Relaxed crystal structures

CaReB4 (Pbam), relaxed in r2SCAN:
{"group": "Pbam", "cell": {"a": 6.021, "b": 11.637, "c": 3.531}, "sites": [["Ca", "4g", 0.1264, 0.1506, 0], ["Re", "4g", 0.1275, 0.4173, 0], ["B", "4h", 0.2825, 0.3155, 0.5], ["B", "4h", 0.3648, 0.4682, 0.5], ["B", "4h", 0.3849, 0.0477, 0.5], ["B", "4h", 0.4742, 0.1925, 0.5]]}

LiCaB9 (P4/mmm), relaxed in r2SCAN:
{"group": "P4/mmm", "cell": {"a": 4.173, "c": 12.456}, "sites": [["Ca", "2g", 0, 0, 0.3322], ["Li", "2f", 0, 0.5, 0], ["B", "2h", 0.5, 0.5, 0.0701], ["B", "2h", 0.5, 0.5, 0.2674], ["B", "2h", 0.5, 0.5, 0.4014], ["B", "8t", 0.2024, 0.5, 0.1699], ["B", "4o", 0.2023, 0.5, 0.5]]}

LiCaB9 (C2/m), relaxed in r2SCAN:
{"group": "C2/m", "cell": {"a": 10.284, "b": 5.844, "c": 7.177, "beta": 90.68}, "sites": [["Li", "4i", 0.8947, 0, 0.1044], ["Ca", "4i", 0.6486, 0, 0.3375], ["B", "4i", 0.9023, 0, 0.6024], ["B", "8j", 0.0507, 0.1485, 0.5977], ["B", "4i", 0.2325, 0, 0.2654], ["B", "4i", 0.4325, 0, 0.0677], ["B", "8j", 0.3808, 0.1485, 0.2674], ["B", "8j", 0.2839, 0.1485, 0.0677]]}

LiCaB10 (Cmmm), relaxed in r2SCAN:
{"group": "Cmmm", "cell": {"a": 4.457, "b": 25.099, "c": 4.023}, "sites": [["Ca", "4j", 0, 0.5779, 0.5], ["Li", "4j", 0, 0.7146, 0.5], ["B", "4g", 0.2917, 0, 0], ["B", "4i", 0, 0.0498, 0], ["B", "4k", 0, 0, 0.2981], ["B", "4i", 0, 0.1167, 0], ["B", "8p", 0.3072, 0.1566, 0], ["B", "8p", 0.1794, 0.2195, 0], ["B", "8n", 0, 0.1745, 0.2871]]}

Ca2Al6O11 (P42/mnm), relaxed in r2SCAN:
{"group": "P4_2/mnm", "cell": {"a": 11.175, "c": 2.836}, "sites": [["Ca", "4g", 0.8079, 0.1921, 0], ["Al", "4g", 0.5882, 0.4118, 0], ["Al", "8i", 0.0367, 0.3145, 0], ["O", "2a", 0, 0, 0], ["O", "4f", 0.1733, 0.1733, 0], ["O", "8i", 0.289, 0.478, 0], ["O", "8i", 0.8899, 0.3894, 0]]}

CaAl4O7 (Cmcm), relaxed in r2SCAN:
{"group": "Cmcm", "cell": {"a": 2.848, "b": 9.4, "c": 16.603}, "sites": [["Ca", "4c", 0, 0.8146, 0.25], ["Al", "8f", 0, 0.2927, 0.0678], ["Al", "8f", 0, 0.561, 0.1439], ["O", "8f", 0, 0.6651, 0.0405], ["O", "8f", 0, 0.9234, 0.1086], ["O", "8f", 0, 0.1899, 0.1628], ["O", "4c", 0, 0.4979, 0.25]]}

CaYAlTiO6 (Pc), relaxed in r2SCAN:
{"group": "Pn", "cell": {"a": 5.263, "b": 5.395, "c": 7.491, "beta": 90.07}, "sites": [["Ca", "2a", 0.992, 0.7913, 0.25], ["Y", "2a", 0.0133, 0.6938, 0.7488], ["Al", "2a", 0.5017, 0.7537, -0.0006], ["Ti", "2a", 0.0011, 0.244, -0.001], ["O", "2a", 0.0909, 0.2293, 0.2536], ["O", "2a", 0.927, 0.2723, 0.7465], ["O", "2a", 0.6989, 0.0442, 0.0456], ["O", "2a", 0.2908, 0.4656, 0.9595], ["O", "2a", 0.7057, 0.0505, 0.4541], ["O", "2a", 0.2846, 0.461, 0.5406]]}

Ca2Al6O11 (Pnnm), relaxed in r2SCAN:
{"group": "Pnnm", "cell": {"a": 21.22, "b": 4.87, "c": 8.328}, "sites": [["Ca", "4g", 0.1549, 0.0672, 0.5], ["Ca", "4g", 0.1372, 0.1288, 0], ["Al", "8h", 0.2151, 0.6163, 0.2062], ["Al", "8h", 0.0762, 0.5082, 0.3218], ["Al", "4e", 0, 0, 0.167], ["Al", "2c", 0, 0.5, 0], ["Al", "2b", 0, 0, 0.5], ["O", "8h", 0.0499, 0.3226, 0.1565], ["O", "8h", 0.1571, 0.4763, 0.3266], ["O", "8h", 0.2113, 0.9741, 0.2371], ["O", "4g", 0.0476, 0.8326, 0], ["O", "4g", 0.0556, 0.3233, 0.5], ["O", "4g", 0.204, 0.5435, 0], ["O", "8h", 0.0507, 0.8507, 0.3366]]}

Ca2Al6O11 (C2/m), relaxed in r2SCAN:
{"group": "C2/m", "cell": {"a": 36.495, "b": 3.737, "c": 5.557, "beta": 94.35}, "sites": [["Ca", "4i", 0.1684, 0.5, 0.5833], ["Ca", "4i", 0.1412, 0, 0.0706], ["Al", "4i", 0.2746, 0.5, 0.8909], ["Al", "4i", 0.2714, 0.5, 0.3831], ["Al", "4i", 0.0839, 0.5, 0.5419], ["Al", "4i", 0.0808, 0.5, 0.0403], ["Al", "4i", 0.037, 0, 0.7657], ["Al", "4i", 0.037, 0, 0.2713], ["O", "4i", 0.3077, 0.5, 0.6473], ["O", "4i", 0.3084, 0.5, 0.1627], ["O", "4i", 0.2358, 0.5, 0.6174], ["O", "4i", 0.2364, 0.5, 0.1175], ["O", "4i", 0.1177, 0.5, 0.301], ["O", "4i", 0.1177, 0.5, 0.8164], ["O", "4i", 0.0461, 0.5, 0.2734], ["O", "4i", 0.0461, 0.5, 0.7727], ["O", "4i", 0.0731, 0, 0.0365], ["O", "4i", 0.0727, 0, 0.5363], ["O", "2a", 0, 0, 0], ["O", "2c", 0, 0, 0.5]]}
